Relaxed structures from a DFT study of a free-standing (010) film of 2 cation layers cut from polar orthorhombic (Pca21) HfO2; polar axis c, bare

They can include metastable forms, forms that only their symmetry keeps from distorting, and reference structures, such as a clean host or a free molecule. Many lattices were held, and may come from another functional. Learned potentials proposed many of the starting structures, and made any amorphous part.

A film (4 Hf and 8 O atoms), relaxed in r2SCAN+rVV10:
12
Lattice="5.0381 0 0 0 5.2247 0 0 0 18.2" pbc="T T F"
O 4.583 0.821 7.021
O 2.064 1.765 7.021
Hf 1.154 0.356 8.033
Hf 3.673 2.23 8.033
O 5.024 3.814 8.667
O 2.505 3.996 8.667
O 5.025 1.202 9.533
O 2.506 1.384 9.533
Hf 1.154 2.968 10.166
Hf 3.673 4.842 10.166
O 4.585 3.435 11.179
O 2.066 4.376 11.178
